Relaxed structures: R-3m TlBiS2(10-14) on Fm-3m PbS(110)

2 cells of TlBiS2(10-14) on 3 of PbS(110), with [1-210] along [1-10]; the film is strained by +2.5% and +2.0% in the plane and −0.4% along its normal. The learned potential PET-MAD placed the film on the substrate, for up to three pairs of terminations. DFT then relaxed up to 6 Å on each side of the interface, with the rest of the substrate held and the rest of the film rigid, and the same atoms of each slab alone.

The interface (16 Bi, 33 Pb, 65 S and 16 Tl atoms), relaxed in r2SCAN+rVV10:
130
Lattice="4.2033 0 0 0 17.8331 0 0 0 60.48" pbc="T T F"
Pb 0.002 0.223 7.858
S 4.201 2.885 7.933
Pb 0.002 6.167 7.858
S 4.201 8.829 7.933
Pb 0.002 12.112 7.858
S 4.201 14.773 7.933
S 2.102 0.034 9.707
S 2.102 5.978 9.707
S 2.102 11.923 9.707
Pb 2.099 3.016 9.776
Pb 2.099 8.96 9.776
Pb 2.099 14.905 9.776
Pb 4.202 0.081 12.078
S 0.002 2.871 12.106
Pb 4.202 6.025 12.078
S 0.002 8.815 12.106
Pb 4.202 11.97 12.078
S 0.002 14.759 12.106
S 2.102 0 14.101
Pb 2.102 2.972 14.101
S 2.102 5.944 14.101
Pb 2.102 8.917 14.101
S 2.102 11.889 14.101
Pb 2.102 14.861 14.101
Pb 0 0 16.203
S 0 2.972 16.203
Pb 0 5.944 16.203
S 0 8.917 16.203
Pb 0 11.889 16.203
S 0 14.861 16.203
S 2.102 0 18.304
Pb 2.102 2.972 18.304
S 2.102 5.944 18.304
Pb 2.102 8.917 18.304
S 2.102 11.889 18.304
Pb 2.102 14.861 18.304
Pb 0 0 20.406
S 0 2.972 20.406
Pb 0 5.944 20.406
S 0 8.917 20.406
Pb 0 11.889 20.406
S 0 14.861 20.406
S 2.102 0 22.508
Pb 2.102 2.972 22.508
S 2.102 5.944 22.508
Pb 2.102 8.917 22.508
S 2.102 11.889 22.508
Pb 2.102 14.861 22.508
Pb 4.202 0.081 24.524
S 4.196 2.886 24.514
Pb 0.007 5.984 24.531
S 0.005 8.799 24.528
Pb 0.005 11.966 24.59
S 4.183 14.793 24.581
Pb 2.124 9.017 26.702
S 2.118 0.027 26.832
Pb 2.104 3.061 26.833
S 2.101 11.922 26.767
Pb 2.097 14.834 26.83
S 2.131 6.011 26.89
S 0.017 8.879 28.622
Pb 0.022 0.209 28.658
S 4.188 2.922 28.683
Pb 0.061 6.201 28.741
Pb 0.032 11.912 28.838
S 4.167 14.748 28.76
S 2.062 12.269 31.103
Bi 3.95 14.244 31.505
Tl 4.007 9.193 31.572
S 2.017 6.881 31.736
S 1.998 16.14 31.815
Tl 3.982 0.648 31.923
S 1.951 2.954 31.864
Bi 3.919 4.711 31.861
Tl 1.942 11.517 34.205
S 4.04 13.934 34.377
S 4.035 5.019 34.466
Bi 1.953 7.032 34.55
Bi 1.948 15.864 34.591
S 4.044 8.894 34.749
Tl 1.906 2.536 34.777
S 4.048 17.823 34.762
S 1.958 6.884 37.456
S 1.958 15.801 37.456
Tl 4.056 4.367 37.595
Bi 4.056 8.821 37.595
Tl 4.056 13.284 37.595
Bi 4.056 17.738 37.595
S 1.957 1.837 37.732
S 1.957 10.754 37.732
S 4.06 8.845 40.429
S 4.06 17.762 40.429
Bi 1.955 1.866 40.568
Tl 1.954 6.328 40.568
Bi 1.955 10.782 40.568
Tl 1.954 15.245 40.568
S 4.059 3.798 40.705
S 4.059 12.715 40.705
S 1.958 1.89 43.401
S 1.958 10.806 43.401
Bi 4.056 3.827 43.54
Tl 4.056 8.289 43.541
Bi 4.056 12.743 43.54
Tl 4.056 17.206 43.541
S 1.957 5.759 43.678
S 1.957 14.676 43.678
S 4.06 3.85 46.374
S 4.06 12.767 46.374
Tl 1.954 1.333 46.514
Bi 1.955 5.788 46.513
Tl 1.954 10.25 46.514
Bi 1.955 14.704 46.513
S 4.059 7.72 46.651
S 4.059 16.636 46.651
Tl 4.062 3.207 49.534
S 1.961 5.701 49.452
Tl 4.062 12.123 49.534
S 1.961 14.617 49.452
Bi 4.057 7.585 49.642
Bi 4.057 16.502 49.642
S 1.956 0.696 49.774
S 1.956 9.612 49.774
S 4.054 7.606 52.301
S 4.054 16.523 52.301
Bi 1.958 0.847 52.357
Bi 1.958 9.763 52.357
S 4.056 2.601 52.475
S 4.056 11.518 52.475
Tl 1.961 5.308 52.569
Tl 1.961 14.225 52.569

The strained slab of R-3m TlBiS2(10-14) alone (16 Bi, 32 S and 16 Tl atoms), relaxed in r2SCAN+rVV10:
64
Lattice="4.2033 0 0 0 17.8331 0 0 0 34.56" pbc="T T F"
Tl 4.034 0.351 6.821
Tl 4.034 9.268 6.819
S 1.947 3.059 6.907
S 1.943 11.974 6.907
Bi 4.006 4.83 7.009
S 1.958 6.959 7.049
Bi 3.986 13.746 7.009
S 1.96 15.876 7.048
S 4.04 4.993 9.607
S 4.037 13.909 9.607
Bi 1.94 7.005 9.722
Bi 1.938 15.921 9.722
Tl 1.936 2.466 9.832
Tl 1.933 11.381 9.832
S 4.042 8.906 9.89
S 4.04 17.823 9.89
S 1.941 6.867 12.684
S 1.941 15.784 12.684
Tl 4.039 4.35 12.824
Bi 4.04 8.804 12.823
Tl 4.039 13.267 12.824
Bi 4.04 17.721 12.823
S 1.94 1.82 12.961
S 1.94 10.737 12.961
S 4.043 8.828 15.657
S 4.043 17.745 15.657
Bi 1.938 1.849 15.796
Tl 1.938 6.311 15.797
Bi 1.938 10.765 15.796
Tl 1.938 15.228 15.797
S 4.042 3.781 15.934
S 4.042 12.697 15.934
S 1.941 1.872 18.63
S 1.941 10.789 18.63
Bi 4.04 3.81 18.769
Tl 4.039 8.272 18.769
Bi 4.04 12.726 18.769
Tl 4.039 17.189 18.769
S 1.94 5.742 18.906
S 1.94 14.658 18.906
S 4.043 3.833 21.603
S 4.043 12.75 21.603
Tl 1.938 1.316 21.742
Bi 1.938 5.771 21.742
Tl 1.938 10.233 21.742
Bi 1.938 14.687 21.742
S 4.042 7.703 21.879
S 4.042 16.619 21.879
S 1.944 5.684 24.681
S 1.944 14.6 24.681
Tl 4.045 3.19 24.762
Tl 4.045 12.106 24.762
Bi 4.04 7.568 24.87
Bi 4.04 16.485 24.87
S 1.939 0.679 25.003
S 1.939 9.595 25.003
S 4.037 7.589 27.53
S 4.037 16.506 27.53
Bi 1.941 0.83 27.586
Bi 1.941 9.746 27.586
S 4.039 2.584 27.703
S 4.039 11.501 27.703
Tl 1.944 5.291 27.797
Tl 1.944 14.208 27.797
